Relaxed point defects in K2HfI6 (C2/m)

Each is one defect in a periodic cell, named by the atoms that it adds and removes. Nearby atoms may have rearranged, and its site needn't be the most stable one. Unless it was free, the lattice is the bulk crystal's, which may come from another functional.

One I vacancy (Hf6I35K12, charge +1), relaxed in r2SCAN+rVV10:
53
Lattice="-4.3594 0 -13.0304 13.8747 0 -0.2446 -2.1797 -12.0739 -6.5152" pbc="T T T"
I 6.92 -10.122 -17.921
I -0.58 -10.047 -17.899
I 3.419 -10.096 -14.994
I 3.44 -6.032 -14.982
I -3.546 -10.02 -14.935
K 7.153 -4.31 -14.909
K 7.307 -12.065 -14.78
K 0.334 -8.096 -14.841
I -3.543 -6.011 -14.842
I 6.931 -8.109 -14.384
I -0.022 -4.162 -14.327
Hf 2.562 -4.024 -13.185
Hf -4.333 -8.068 -13.036
I 5.19 -12.066 -12.007
I 5.154 -3.809 -12.032
I -1.722 -8.077 -11.912
K 4.818 -8.06 -11.531
I 8.696 -6.017 -11.479
I 8.79 -10.025 -11.372
K -1.915 -4.398 -11.373
I 1.551 -2.006 -11.431
I 8.999 -1.925 -11.379
I 1.753 -10.071 -11.312
I 1.83 -5.979 -11.258
K 4.548 -0.036 -11.26
I 5.484 -10.04 -8.558
I 5.604 -6.076 -8.517
K 9.313 -7.754 -8.418
I -1.382 -2.075 -8.444
I 5.61 -2.022 -8.437
K 2.536 -12.05 -8.325
I -1.373 -10.166 -8.301
I -1.358 -6.086 -8.289
K 2.512 -3.951 -8.308
I 9.105 -3.993 -7.874
I 8.812 -12.07 -7.764
I 2.158 -7.99 -7.817
I 2.193 -0.023 -7.818
Hf 4.749 -8.057 -6.676
Hf 4.777 -0.006 -6.615
Hf -2.163 -4.007 -6.518
I 7.343 -8.221 -5.522
I 0.45 -3.969 -5.389
K 7.002 -4.042 -5.013
K 0.261 -7.669 -4.879
I 10.872 -6.032 -4.932
I 10.949 -2.031 -4.876
K 0.2 -0.03 -4.907
I 3.987 -6.066 -4.803
I 3.938 -1.975 -4.747
I 7.646 -2.063 -2.069
I 0.853 -1.936 -1.713
Hf 13.505 -0.001 -0.356
